Relaxed structures from a DFT study of the gas-phase silylation GaF3 + SiH2Cl2 → Ga(SiHCl2)F2 + HF

They can include metastable forms and fragments. Learned potentials proposed many of the starting structures.

A free molecule (2 Cl, 2 F, 1 Ga, 1 H and 1 Si atoms, singlet), relaxed in ωB97X-D3(BJ):
7
pbc="F F F"
Ga -0.751 0.636 -0.912
Cl 0.301 0.306 2.48
Si 0.708 -0.435 0.624
H 2.14 -0.228 0.338
Cl 0.314 -2.434 0.562
F -2.494 0.55 -0.822
F -0.218 1.605 -2.269

The reactants' complex (2 Cl, 3 F, 1 Ga, 2 H and 1 Si atoms, singlet), relaxed in ωB97X-D3(BJ):
9
pbc="F F F"
Ga -1.125 1.022 -1.021
F 0.648 1.008 -1.044
F -1.881 2.381 -0.24
F -1.927 0.207 -2.334
Cl -1.091 -0.663 0.715
Si 1.032 -0.819 0.816
H 1.549 0.457 1.314
H 1.501 -1.357 -0.461
Cl 1.295 -2.235 2.255
